Relaxed point defects in Y2Hf2O7 (Fd-3m)

Each is one defect in a periodic cell, named by the atoms that it adds and removes. Nearby atoms may have rearranged, and its site needn't be the most stable one. Unless it was free, the lattice is the bulk crystal's, which may come from another functional.

O in place of one Y atom (Hf16O57Y15, charge -3), loosely relaxed in r2SCAN:
88
Lattice="0 10.4574 0 -10.4574 0 0 0 0 10.4574" pbc="T T T"
Hf -0.015 5.173 0.003
Y -2.49 7.937 0.026
Hf -5.287 10.451 0.014
Y -5.415 5.035 0.217
O -1.487 3.97 0.887
O -6.476 8.95 0.881
O -9.527 0.937 1.033
O -3.933 6.514 1.246
O -0.964 6.55 1.215
O -3.875 9.471 1.184
O -2.111 1.435 1.269
O -4.06 3.574 1.321
O -6.911 6.352 1.291
O -9.02 8.342 1.283
O -9.372 4.424 1.524
O -5.948 1.015 1.627
O -1.379 9.056 1.842
O -8.635 1.783 1.92
O -6.601 3.817 1.879
Y -0.318 2.546 2.277
Y -7.896 10.114 2.271
Hf -2.626 10.446 2.547
Y -2.609 5.243 2.565
Hf -0.005 7.805 2.565
Y -5.175 7.858 2.568
Hf -5.241 2.55 2.704
Hf -7.899 5.161 2.684
O -9.162 6.547 3.625
O -1.087 0.855 3.653
O -3.82 1.323 3.656
O -9.513 9.257 3.739
O -1.274 3.88 3.817
O -1.347 6.887 3.838
O -3.574 9.128 3.829
O -6.554 9.176 3.81
O -4.268 3.964 3.919
O -6.517 6.166 3.9
O -6.393 1.898 4.234
O -8.595 3.985 4.181
O -3.928 6.559 4.305
O -9.061 1.302 5.137
Hf 0 10.441 5.148
Y -5.245 0.086 5.226
Y -2.652 2.704 5.218
Y -10.356 5.177 5.228
Hf -5.214 5.271 5.181
Y -7.825 7.858 5.178
Hf -2.604 7.851 5.159
Hf -7.763 2.683 5.509
O -1.312 9.156 6.054
O -6.436 4.047 6.318
O -1.094 1.289 6.379
O -1.629 6.567 6.437
O -3.908 8.842 6.419
O -9.193 9.359 6.442
O -3.937 1.382 6.534
O -3.861 4.353 6.49
O -9.087 6.529 6.509
O -6.121 6.627 6.472
O -1.279 3.969 6.73
O -6.515 9.213 6.713
O -9.088 3.717 6.805
O -6.747 1.41 6.864
Hf -0.149 2.565 7.732
Y -0.009 7.893 7.729
Y -2.56 10.434 7.7
Y -5.143 2.793 7.803
Y -7.669 5.342 7.785
Hf -2.547 5.314 7.784
Hf -5.177 7.943 7.772
Hf -7.896 10.337 7.76
O -9.224 1.255 8.313
O -3.65 6.842 8.392
O -1.754 1.919 8.826
O -8.524 8.736 8.857
O -1.156 6.068 9.041
O -1.427 9.034 8.954
O -4.43 9.368 8.992
O -6.292 6.8 9.137
O -6.703 3.784 9.219
O -3.664 4.183 9.156
O -6.997 0.533 9.517
O -9.97 3.494 9.453
O -4.361 1.589 9.629
O -8.925 6.141 9.573
Y -8.182 2.331 10.146
Hf -2.805 2.703 10.352
Hf -7.757 7.642 10.356

O in place of one Y atom (Hf16O57Y15, charge -5), loosely relaxed in r2SCAN:
88
Lattice="0 10.4574 0 -10.4574 0 0 0 0 10.4574" pbc="T T T"
Hf -2.763 2.665 0.037
Hf -10.414 5.182 0.066
Y -2.672 8.063 0.129
Y -5.461 5.19 0.23
O -1.475 4.007 0.938
O -1.007 6.655 1.119
O -9.094 8.396 1.242
O -6.345 8.918 1.172
O -3.943 9.697 1.204
O -6.235 1.304 1.281
O -4.134 3.578 1.29
O -6.942 6.5 1.298
O -3.972 6.575 1.345
O -9.09 1.469 1.467
O -1.983 1.479 1.472
O -9.495 4.57 1.78
O -6.669 4.007 1.903
O -1.546 9.062 1.94
Y -7.978 10.192 2.207
Y -0.222 2.506 2.506
Hf -2.765 0.029 2.645
Hf -5.405 2.612 2.624
Y -2.58 5.276 2.573
Hf -0.056 7.89 2.554
Hf -7.93 5.403 2.705
Y -5.258 7.847 2.73
O -9.74 9.55 3.524
O -4.16 1.244 3.564
O -9.114 6.83 3.688
O -1.314 6.779 3.798
O -4.388 3.867 3.937
O -1.353 3.912 3.903
O -3.651 9.085 3.923
O -6.671 9.248 3.919
O -1.493 0.95 4.001
O -6.69 1.877 3.991
O -6.476 6.304 3.956
O -8.48 4.307 4.308
O -3.885 6.454 4.366
O -9.505 1.779 4.569
Hf -10.433 0.073 5.173
Y -5.48 0.213 5.195
Y -10.428 5.222 5.234
Hf -5.244 5.188 5.207
Hf -2.578 7.819 5.155
Y -2.606 2.598 5.256
Hf -7.931 2.697 5.4
Y -7.75 7.864 5.351
O -1.02 8.91 5.815
O -8.925 9.689 6.22
O -6.472 3.926 6.313
O -1.715 6.446 6.436
O -6.997 1.25 6.474
O -3.887 4.399 6.497
O -9.158 6.512 6.523
O -3.992 1.365 6.562
O -6.142 6.542 6.563
O -3.657 8.683 6.62
O -1.019 1.12 6.651
O -9.117 3.679 6.826
O -1.318 3.809 6.776
O -6.337 9.169 6.862
Y -0.163 7.795 7.724
Hf -2.551 5.185 7.837
Hf -5.05 7.815 7.811
Hf -0.066 2.55 7.882
Y -5.234 2.746 7.883
Y -7.751 5.346 7.885
Hf -7.778 10.283 7.893
Y -2.696 0.151 8.054
O -9.119 1.224 8.4
O -8.657 8.455 8.49
O -3.618 6.67 8.675
O -6.367 1.174 8.887
O -0.974 5.865 8.898
O -1.515 9.015 8.984
O -1.565 1.958 9.054
O -3.648 3.98 9.125
O -4.471 9.188 9.14
O -6.304 6.865 9.191
O -6.662 3.915 9.265
O -9.743 3.526 9.537
O -3.974 1.266 9.667
O -8.852 6.177 9.75
O -7.57 10.006 10.004
Y -7.989 2.199 10.181
Hf -7.753 7.89 10.302
Hf -5.482 10.422 10.401

O in place of one Y atom (Hf16O57Y15, charge -2, atomic moments summing to 0.9 μB), loosely relaxed in r2SCAN:
88
Lattice="0 10.4574 0 -10.4574 0 0 0 0 10.4574" pbc="T T T"
Y -5.442 5.014 0.173
O -1.524 4.053 0.866
O -6.403 8.933 0.867
O -4.179 3.379 1.17
O -7.078 6.278 1.168
O -3.993 6.464 1.207
O -1.969 1.388 1.316
O -1.018 6.807 1.279
O -9.07 8.483 1.317
O -3.645 9.441 1.274
O -5.885 1.008 1.536
O -9.448 4.572 1.534
O -8.972 1.485 1.551
O -6.704 3.753 1.791
Y -0.232 2.646 2.299
Y -7.811 10.226 2.298
Y -2.535 5.343 2.62
Y -5.117 7.921 2.62
Hf -2.615 0.075 2.727
Hf -5.303 2.562 2.666
Hf -7.894 5.154 2.666
Hf -10.383 7.841 2.729
O -1.339 9.119 3.54
O -3.833 1.381 3.631
O -9.076 6.623 3.632
O -1.055 1.175 3.817
O -1.307 3.944 3.818
O -4.326 4.001 3.803
O -6.456 6.132 3.802
O -6.514 9.15 3.819
O -9.282 9.402 3.818
O -1.208 6.664 3.927
O -3.794 9.248 3.922
O -6.608 1.724 4.074
O -8.733 3.85 4.074
O -3.824 6.633 4.258
Hf -5.14 5.318 5.122
Hf -2.46 7.999 5.053
Y -5.257 0.038 5.215
Y -2.542 2.671 5.169
Y -10.417 5.199 5.216
Y -7.788 7.915 5.17
Hf -0.062 10.396 5.195
Hf -7.782 2.674 5.474
O -9.166 1.284 5.902
O -6.424 4.034 6.157
O -1.272 9.19 6.281
O -1.187 1.286 6.43
O -3.825 4.358 6.417
O -6.101 6.631 6.417
O -1.632 6.612 6.448
O -3.849 8.825 6.445
O -9.176 9.267 6.431
O -3.931 1.397 6.482
O -9.062 6.525 6.483
O -1.206 3.962 6.748
O -6.499 9.251 6.747
O -6.692 1.456 6.802
O -9.003 3.763 6.801
Hf -7.958 0.01 7.657
Hf -10.448 2.502 7.66
Hf -2.52 5.277 7.717
Hf -5.183 7.937 7.716
Y -2.65 0.182 7.755
Y -5.121 2.801 7.758
Y -7.657 5.336 7.757
Y -10.277 7.806 7.757
O -3.762 6.697 8.4
O -9.209 1.25 8.618
O -1.562 1.941 8.872
O -8.517 8.898 8.872
O -3.593 4.076 9.089
O -1.308 6.186 9.121
O -6.383 6.864 9.088
O -4.276 9.151 9.118
O -1.243 9.22 9.107
O -6.647 3.812 9.158
O -6.795 0.588 9.382
O -4.089 1.364 9.43
O -9.869 3.665 9.381
O -9.096 6.37 9.43
Y -8.108 2.348 10.207
Hf -2.725 2.657 10.347
Hf -7.801 7.734 10.346
Y -2.768 7.693 10.264
Hf -0.046 5.251 10.428
O -1.052 9.397 10.435
Hf -5.208 10.413 10.427

O in place of one Y atom (Hf16O57Y15, charge -4, atomic moments summing to 0.9 μB), loosely relaxed in r2SCAN:
88
Lattice="0 10.4574 0 -10.4574 0 0 0 0 10.4574" pbc="T T T"
Hf -2.766 2.672 0.046
Hf -10.422 5.188 0.068
Y -2.661 8.082 0.135
Y -5.414 5.162 0.218
O -1.478 4.02 0.932
O -0.997 6.666 1.122
O -6.364 8.982 1.17
O -3.917 9.734 1.17
O -6.27 1.286 1.258
O -4.137 3.563 1.308
O -3.952 6.587 1.328
O -9.054 8.391 1.282
O -6.863 6.51 1.352
O -9.093 1.458 1.461
O -1.974 1.482 1.466
O -9.5 4.576 1.781
O -6.695 3.985 1.865
O -1.56 9.043 1.986
Y -7.974 10.226 2.294
Y -0.22 2.504 2.505
Hf -2.761 0.039 2.645
Hf -5.436 2.596 2.617
Y -2.558 5.301 2.565
Hf -0.041 7.891 2.568
Hf -7.927 5.385 2.711
Y -5.277 7.814 2.723
O -4.163 1.248 3.548
O -9.748 9.55 3.543
O -9.116 6.809 3.708
O -1.301 6.773 3.811
O -1.353 3.918 3.902
O -3.686 9.097 3.913
O -6.666 9.224 3.926
O -1.498 0.967 4.005
O -6.725 1.811 3.964
O -4.445 3.836 3.956
O -6.482 6.292 3.97
O -8.463 4.296 4.304
O -3.884 6.442 4.335
O -9.502 1.773 4.582
Hf -2.597 7.824 5.129
Hf -10.454 0.084 5.179
Y -5.423 0.178 5.171
Y -10.43 5.225 5.238
Hf -5.241 5.186 5.217
Y -2.644 2.627 5.251
Y -7.74 7.846 5.343
Hf -7.919 2.694 5.388
O -1.039 8.912 5.808
O -8.927 9.693 6.226
O -6.472 3.925 6.312
O -1.74 6.459 6.439
O -6.915 1.283 6.484
O -3.881 4.387 6.502
O -3.978 1.351 6.562
O -6.154 6.536 6.573
O -9.167 6.569 6.586
O -3.675 8.674 6.595
O -1.009 1.117 6.671
O -9.109 3.689 6.811
O -1.305 3.827 6.759
O -6.346 9.158 6.848
Y -0.286 7.796 7.694
Hf -2.555 5.174 7.846
Hf -5.039 7.809 7.808
Hf -7.751 10.349 7.804
Hf -0.06 2.562 7.87
Y -5.24 2.72 7.871
Y -7.746 5.319 7.878
Y -2.681 0.179 8.055
O -9.095 1.255 8.392
O -8.667 8.489 8.556
O -3.601 6.679 8.662
O -0.963 5.878 8.888
O -6.411 1.17 8.953
O -1.582 2.011 9.036
O -1.521 9.034 8.987
O -3.678 4 9.148
O -4.474 9.193 9.126
O -6.288 6.848 9.201
O -6.652 3.911 9.255
O -9.75 3.545 9.526
O -3.981 1.279 9.649
O -8.813 6.156 9.785
O -7.61 9.827 9.828
Y -8.004 2.269 10.205
Hf -7.708 7.8 10.382
Hf -5.452 10.422 10.394

O in place of one Hf atom (Hf15O57Y16, charge +2, atomic moments summing to 1.7 μB), loosely relaxed in r2SCAN:
88
Lattice="0 10.4574 0 -10.4574 0 0 0 0 10.4574" pbc="T T T"
Hf -5.24 0.04 0.011
Y -5.211 5.157 0.095
O -1.291 3.887 0.932
O -6.555 9.156 0.883
O -9.175 1.245 1.276
O -1.71 1.281 1.303
O -9.137 4.283 1.309
O -6.922 6.546 1.321
O -3.891 6.541 1.342
O -0.88 6.507 1.283
O -9.143 8.698 1.312
O -3.933 9.548 1.293
O -6.135 1.322 1.36
O -3.882 3.522 1.353
O -1.307 9.119 1.657
O -6.453 3.98 1.824
Y -2.473 5.18 2.532
Y -5.215 7.997 2.496
Y -7.91 10.354 2.54
Y -0.043 2.516 2.6
Hf -7.896 5.17 2.557
Hf -0.031 7.816 2.614
Hf -2.605 10.425 2.614
Hf -5.215 2.602 2.653
O -3.91 1.256 3.528
O -9.125 6.552 3.532
O -1.269 0.885 3.884
O -3.994 3.935 3.863
O -1.185 3.895 3.912
O -1.452 6.901 3.862
O -3.497 9.049 3.869
O -9.571 9.16 3.9
O -6.559 9.218 3.894
O -6.414 1.832 4.045
O -8.644 3.976 3.991
O -6.492 6.343 3.965
O -9.095 1.329 4.328
O -4.305 6.645 4.458
O -5.488 5.981 4.968
Hf -10.44 0.043 5.216
Y -5.245 0.04 5.233
Y -10.377 5.17 5.239
Y -7.962 7.996 5.234
Hf -7.797 2.622 5.251
Y -2.627 2.658 5.258
Hf -2.581 7.887 5.298
O -5.994 6.648 6.148
O -1.282 9.133 6.098
O -6.934 1.257 6.544
O -3.915 1.271 6.545
O -0.908 1.29 6.54
O -6.582 3.934 6.462
O -3.966 4.098 6.5
O -1.731 6.51 6.521
O -9.162 9.544 6.523
O -9.121 3.533 6.566
O -9.112 6.54 6.557
O -3.898 8.813 6.554
O -1.305 3.905 6.916
O -6.578 9.062 6.942
Y -2.615 0.036 7.842
Hf -0.009 2.59 7.842
Y -5.198 2.667 7.833
Hf -2.695 5.182 7.77
Y -10.452 7.804 7.857
Hf -5.159 7.89 7.869
Hf -7.844 10.424 7.85
Y -7.917 5.179 7.97
O -9.154 1.286 8.738
O -3.942 6.513 8.724
O -6.602 6.915 8.988
O -1.346 6.036 9.117
O -1.336 9.108 9.117
O -6.575 0.884 9.186
O -1.304 1.696 9.153
O -9.525 3.886 9.158
O -3.538 3.912 9.172
O -8.798 9.123 9.15
O -4.358 9.135 9.169
O -6.544 3.9 9.275
O -3.914 1.291 9.555
O -9.176 6.51 9.569
Y -7.871 2.518 10.395
Hf -0.027 5.192 10.425
Hf -7.842 7.814 10.42
Y -0.029 10.397 10.434
Hf -2.609 2.588 10.454
Y -2.593 7.803 10.456

O in place of one Hf atom (Hf15O57Y16, charge +4), loosely relaxed in r2SCAN:
88
Lattice="0 10.4574 0 -10.4574 0 0 0 0 10.4574" pbc="T T T"
Y -5.228 5.168 0.015
Hf -5.24 10.421 0.041
Hf -0.007 5.202 0.078
Y -2.582 7.892 0.104
O -1.337 3.893 0.912
O -6.583 9.163 0.938
O -9.157 1.256 1.299
O -6.088 1.323 1.335
O -1.742 1.293 1.296
O -6.9 6.543 1.304
O -3.905 6.523 1.312
O -9.201 8.676 1.285
O -3.939 9.519 1.334
O -3.899 3.544 1.39
O -9.188 4.256 1.411
O -0.917 6.508 1.35
O -1.328 9.132 1.682
O -6.503 3.942 1.755
Y -0.14 2.5 2.488
Y -2.48 5.216 2.54
Y -5.253 7.967 2.495
Y -7.816 0.023 2.621
Hf -5.247 2.587 2.637
Hf -7.865 5.2 2.563
Hf -0.031 7.844 2.645
Hf -2.629 10.429 2.62
O -3.896 1.307 3.537
O -9.166 6.541 3.522
O -1.275 0.884 3.893
O -6.515 1.65 3.935
O -1.189 3.884 3.888
O -6.523 6.433 3.934
O -1.482 6.929 3.895
O -3.512 9.116 3.937
O -9.529 9.195 3.899
O -6.534 9.207 3.917
O -8.398 4.13 4.147
O -4.184 3.923 4.157
O -9.127 1.424 4.369
O -4.346 6.693 4.485
O -5.552 6.027 4.938
Hf -10.411 0.041 5.211
Y -2.464 2.462 5.194
Hf -7.752 2.587 5.232
Y -10.299 5.162 5.195
Y -7.947 8.017 5.239
Y -5.16 10.439 5.219
Hf -2.589 7.902 5.328
O -4.4 4.068 5.613
O -5.695 3.6 6.032
O -1.271 9.152 6.113
O -6.067 6.572 6.159
O -0.87 1.296 6.532
O -9.159 9.56 6.532
O -3.861 1.304 6.563
O -6.932 1.363 6.639
O -9.016 3.572 6.617
O -9.141 6.565 6.57
O -1.736 6.552 6.588
O -3.9 8.84 6.59
O -1.417 3.879 6.879
O -6.568 9.11 6.917
Hf -10.454 2.617 7.839
Y -0.001 7.908 7.806
Y -2.562 0.05 7.866
Hf -2.525 5.272 7.934
Hf -5.189 7.883 7.859
Hf -7.855 10.438 7.857
Y -5.257 2.386 8.007
Y -8.033 5.252 8.072
O -4.044 6.395 8.591
O -9.158 1.31 8.746
O -3.575 3.831 9.021
O -6.648 6.938 8.977
O -1.32 1.746 9.134
O -6.56 0.852 9.209
O -9.592 3.911 9.203
O -6.587 3.877 9.164
O -1.361 6.087 9.236
O -4.367 9.04 9.231
O -8.793 9.137 9.151
O -1.321 9.13 9.152
O -3.913 1.222 9.572
O -9.191 6.507 9.611
Y -7.884 2.541 10.431
Hf -2.644 2.589 10.435
Hf -7.86 7.839 10.449
Y -10.416 10.371 10.455

O in place of one Hf atom (Hf15O57Y16, charge -2), loosely relaxed in r2SCAN:
88
Lattice="0 10.4574 0 -10.4574 0 0 0 0 10.4574" pbc="T T T"
Y -2.482 7.745 0.031
Hf -7.756 7.801 0.027
Hf -10.378 5.154 0.051
Y -5.317 5.157 0.269
O -6.541 9.236 0.922
O -1.239 3.853 0.99
O -1.926 1.213 1.133
O -3.862 9.454 1.058
O -6.176 1.447 1.243
O -9.249 1.234 1.271
O -3.953 3.562 1.273
O -3.849 6.515 1.278
O -0.853 6.511 1.287
O -9.045 4.371 1.418
O -6.864 6.571 1.431
O -8.997 8.483 1.465
O -1.185 9.145 1.567
O -6.343 4.081 2.091
Y -5.148 8.005 2.46
Hf -2.592 10.39 2.542
Y -2.6 5.037 2.644
Y -8.024 10.251 2.552
Hf -5.118 2.561 2.71
Hf -7.793 5.269 2.723
Hf -0.023 7.787 2.651
Y -10.276 2.672 2.761
O -4.216 0.804 3.32
O -3.263 8.757 3.544
O -9.056 6.618 3.69
O -1.349 0.954 3.812
O -3.76 3.53 3.81
O -9.711 9.252 3.831
O -1.333 6.77 3.913
O -6.596 9.183 3.899
O -1.115 3.925 3.989
O -8.694 3.99 4.011
O -6.369 6.371 4.045
O -6.409 1.923 4.104
O -4.084 6.385 4.096
O -9.148 1.368 4.288
O -5.232 5.674 4.624
Hf -0.039 0.073 5.188
Hf -2.649 7.789 5.182
Y -5.518 0.136 5.264
Y -10.438 5.295 5.293
Hf -7.773 2.731 5.353
Y -2.534 2.758 5.391
Y -7.765 7.786 5.414
O -1.574 9.315 5.869
O -4.096 8.687 6.289
O -7.281 1.111 6.412
O -4.006 1.311 6.492
O -0.886 1.372 6.507
O -6.569 3.749 6.546
O -1.62 6.637 6.529
O -9.168 3.612 6.582
O -3.767 4.2 6.616
O -9.182 6.514 6.643
O -9.351 9.446 6.564
O -6.488 6.579 6.752
O -6.62 9.16 6.914
O -1.215 4.035 6.967
Y -2.826 10.267 7.625
Hf -0.002 2.655 7.828
Y -7.764 5.141 7.838
Hf -2.615 5.314 7.795
Hf -5.297 7.789 7.786
Hf -7.973 10.36 7.846
Y -5.037 2.9 7.856
Y -10.363 7.731 8.007
O -3.66 6.873 8.54
O -9.277 1.219 8.748
O -4.548 9.412 8.854
O -1.389 9.173 9.036
O -1.365 1.85 9.115
O -6.703 0.831 9.154
O -3.529 4.173 9.243
O -1.186 6.075 9.164
O -8.791 9.035 9.198
O -9.514 3.797 9.259
O -6.527 3.898 9.352
O -6.274 6.945 9.377
O -4.042 1.502 9.544
O -9.023 6.436 9.614
Y -7.852 2.4 10.33
Hf -5.234 0.097 10.396
Y -0.284 0.189 10.351
Hf -2.663 2.713 10.429

O in place of one Hf atom (Hf15O57Y16, charge -4), loosely relaxed in r2SCAN:
88
Lattice="0 10.4574 0 -10.4574 0 0 0 0 10.4574" pbc="T T T"
Hf -0.011 5.147 0.001
Y -7.664 2.653 0.311
O -1.36 3.845 0.765
O -6.628 9.16 0.813
O -1.968 1.181 1.075
O -4.047 3.57 1.133
O -6.845 6.399 1.196
O -9.189 1.211 1.281
O -3.881 6.534 1.253
O -0.922 6.451 1.33
O -3.933 9.484 1.26
O -6.065 1.29 1.384
O -9.13 4.318 1.356
O -8.98 8.336 1.462
O -1.229 9.123 1.629
O -6.565 3.853 1.92
Y -7.957 10.118 2.454
Y -2.631 5.224 2.649
Hf -0.055 7.739 2.637
Hf -2.584 10.378 2.552
Hf -5.106 2.665 2.713
Hf -7.741 5.34 2.719
Y -5.132 7.741 2.715
Y -10.139 2.646 2.83
O -3.914 1.161 3.501
O -9.242 6.435 3.619
O -1.222 0.938 3.762
O -3.848 3.757 3.797
O -6.609 6.491 3.831
O -9.635 9.205 3.802
O -8.554 3.887 3.933
O -1.103 3.903 3.881
O -3.81 6.559 3.909
O -3.452 9.102 3.892
O -6.541 9.267 3.906
O -1.292 6.885 3.987
O -6.324 1.954 4.144
O -9.095 1.335 4.446
Y -2.529 2.523 5.036
Y -5.272 0.095 5.196
Hf -2.763 7.673 5.211
Hf -0.011 10.415 5.212
Y -0.026 5.307 5.269
Y -7.737 7.744 5.305
Hf -7.736 2.684 5.371
O -1.383 9.147 6.045
O -4.095 4.986 6.327
O -0.993 1.301 6.415
O -3.961 1.452 6.496
O -9.297 3.597 6.462
O -3.977 6.448 6.464
O -3.98 8.915 6.47
O -9.191 9.477 6.511
O -6.954 1.173 6.558
O -6.627 3.766 6.611
O -9.188 6.539 6.574
O -6.537 6.565 6.626
O -1.462 6.564 6.554
O -1.533 3.892 6.862
O -6.554 9.109 6.993
Hf -0.113 2.655 7.731
Hf -5.238 7.674 7.679
Y -2.721 10.415 7.685
Y -7.786 5.228 7.813
Hf -2.67 5.381 7.778
Y -0.017 7.818 7.819
Y -5.423 2.509 7.939
Hf -7.908 10.37 7.869
O -9.393 1.157 8.491
O -3.604 3.894 8.908
O -1.438 1.722 9.025
O -3.901 6.561 8.98
O -6.467 6.869 9.143
O -4.41 9.134 9.079
O -1.381 9.197 9.069
O -6.703 0.923 9.241
O -9.697 3.797 9.158
O -1.301 6.168 9.152
O -8.808 9.092 9.21
O -6.583 3.896 9.358
O -4.054 1.302 9.474
O -9.13 6.432 9.523
Y -0.227 0.233 10.254
Hf -2.741 2.659 10.334
Y -5.182 5.299 10.413
Hf -7.812 7.713 10.392
Y -2.665 7.837 10.419
Hf -5.246 10.408 10.439

O in place of one Hf atom (Hf15O57Y16, charge +3, atomic moments summing to 0.9 μB), loosely relaxed in r2SCAN:
88
Lattice="0 10.4574 0 -10.4574 0 0 0 0 10.4574" pbc="T T T"
Y -7.87 2.602 0.025
Hf -2.653 2.627 0.022
Hf -7.809 7.821 0.041
Y -10.308 10.367 0.009
Hf -5.208 10.366 0.025
Hf -0.005 5.247 0.076
Y -2.488 7.959 0.138
O -1.305 3.906 0.864
O -6.504 9.123 0.942
O -3.872 6.534 1.058
O -9.103 1.28 1.335
O -1.685 1.318 1.281
O -9.108 8.754 1.327
O -3.851 9.503 1.294
O -6.034 1.252 1.362
O -9.164 4.317 1.392
O -6.825 6.515 1.377
O -0.912 6.558 1.362
O -3.865 3.532 1.483
O -6.542 3.853 1.709
O -1.248 9.162 1.738
Y -0.103 2.534 2.505
Y -2.551 5.285 2.532
Hf -2.591 0.013 2.596
Hf -5.268 2.554 2.634
Hf -7.813 5.173 2.586
Y -5.123 7.815 2.571
Y -7.761 10.413 2.614
Hf -10.39 7.854 2.66
O -3.847 1.365 3.516
O -9.02 6.571 3.478
O -3.722 6.587 3.82
O -1.257 0.911 3.893
O -1.255 3.889 3.868
O -6.489 9.14 3.924
O -9.476 9.196 3.935
O -3.498 9.23 3.933
O -6.518 1.625 3.967
O -1.108 6.939 4.043
O -8.534 4.047 4.076
O -6.472 6.355 4.149
O -9.165 1.371 4.402
O -4.338 3.781 4.392
Y -10.342 5.233 5.113
Hf -2.692 7.734 5.115
Y -2.426 2.428 5.182
Hf -7.832 2.549 5.227
Y -5.119 10.388 5.204
Hf -0.019 10.425 5.239
O -5.657 6.287 5.287
Y -7.964 8.012 5.256
O -4.734 4.256 5.651
O -5.91 3.681 6.109
O -1.366 9.128 6.074
O -6.456 6.439 6.43
O -4.047 8.601 6.392
O -0.875 1.284 6.547
O -3.883 1.313 6.573
O -9.041 3.582 6.611
O -1.827 6.539 6.566
O -9.253 6.579 6.558
O -9.221 9.544 6.593
O -6.981 1.398 6.677
O -1.474 3.853 6.867
O -6.602 9.138 6.905
Y -0.196 7.9 7.668
Hf -0.004 2.636 7.838
Hf -5.235 7.88 7.822
Y -2.531 0.139 7.928
Hf -2.52 5.26 7.941
Hf -7.88 10.444 7.882
Y -5.304 2.364 8.038
Y -8.066 5.272 8.019
O -4.143 6.298 8.383
O -9.199 1.308 8.776
O -1.375 1.809 9.099
O -6.626 3.879 9.128
O -3.609 3.852 9.069
O -6.591 6.907 9.089
O -4.306 9.065 9.127
O -6.558 0.852 9.235
O -9.624 3.942 9.189
O -1.358 6.165 9.209
O -8.684 9.162 9.23
O -1.269 9.201 9.155
O -3.914 1.238 9.59
O -9.139 6.504 9.66
Y -5.235 5.281 10.303

O in place of one Hf atom (Hf15O57Y16, charge +1, atomic moments summing to 0.8 μB), loosely relaxed in r2SCAN:
88
Lattice="0 10.4574 0 -10.4574 0 0 0 0 10.4574" pbc="T T T"
Hf -5.254 0.071 0.04
Y -2.594 7.812 0.031
Y -5.214 5.148 0.089
O -1.301 3.876 0.92
O -6.556 9.158 0.887
O -3.938 3.524 1.222
O -9.182 1.245 1.274
O -1.731 1.279 1.291
O -9.127 4.263 1.32
O -6.919 6.549 1.327
O -0.862 6.504 1.287
O -9.142 8.698 1.312
O -3.933 9.538 1.289
O -6.134 1.34 1.373
O -3.897 6.532 1.351
O -1.305 9.113 1.645
O -6.444 3.992 1.832
Y -5.217 7.991 2.488
Y -0.022 2.506 2.623
Y -2.549 5.1 2.556
Hf -7.885 5.166 2.567
Hf -0.031 7.806 2.616
Y -7.893 10.391 2.552
Hf -2.606 10.417 2.604
Hf -5.131 2.692 2.722
O -3.927 1.208 3.534
O -9.117 6.555 3.534
O -3.949 3.889 3.835
O -1.265 0.88 3.864
O -1.163 3.887 3.914
O -1.449 6.897 3.869
O -3.483 9.026 3.85
O -9.568 9.159 3.9
O -6.558 9.213 3.893
O -8.633 3.988 4
O -6.487 6.328 3.974
O -6.407 1.867 4.052
O -9.085 1.342 4.324
O -4.306 6.662 4.464
O -5.477 5.978 4.979
Hf -10.416 0.07 5.202
Y -5.261 0.063 5.213
Y -2.66 2.665 5.186
Y -10.376 5.164 5.234
Y -7.967 7.992 5.232
Hf -7.739 2.699 5.322
Hf -2.57 7.898 5.295
O -1.276 9.144 6.08
O -5.987 6.653 6.153
O -6.931 1.218 6.531
O -3.932 1.291 6.528
O -0.915 1.276 6.532
O -9.239 3.534 6.516
O -6.617 3.894 6.503
O -1.711 6.532 6.533
O -9.165 9.537 6.523
O -3.906 4.095 6.553
O -9.107 6.54 6.554
O -3.898 8.821 6.553
O -1.372 3.898 6.947
O -6.593 9.045 6.952
Y -2.625 0.043 7.832
Hf -0.036 2.584 7.828
Y -5.268 2.67 7.801
Hf -2.62 5.261 7.843
Hf -7.852 10.419 7.849
Y -7.902 5.109 7.902
Y -10.426 7.82 7.86
Hf -5.162 7.904 7.88
O -9.163 1.285 8.72
O -3.931 6.534 8.743
O -6.6 6.912 8.986
O -1.314 1.66 9.14
O -3.51 3.904 9.1
O -1.314 6.083 9.15
O -8.809 9.117 9.15
O -1.341 9.105 9.119
O -6.591 0.882 9.189
O -9.539 3.878 9.151
O -4.379 9.149 9.175
O -6.548 3.891 9.293
O -3.923 1.278 9.541
O -9.173 6.506 9.589
Y -7.846 2.504 10.422
Hf -2.623 2.582 10.423
Hf -7.839 7.806 10.42
Y -0.03 10.402 10.43
Hf -0.002 5.178 10.454
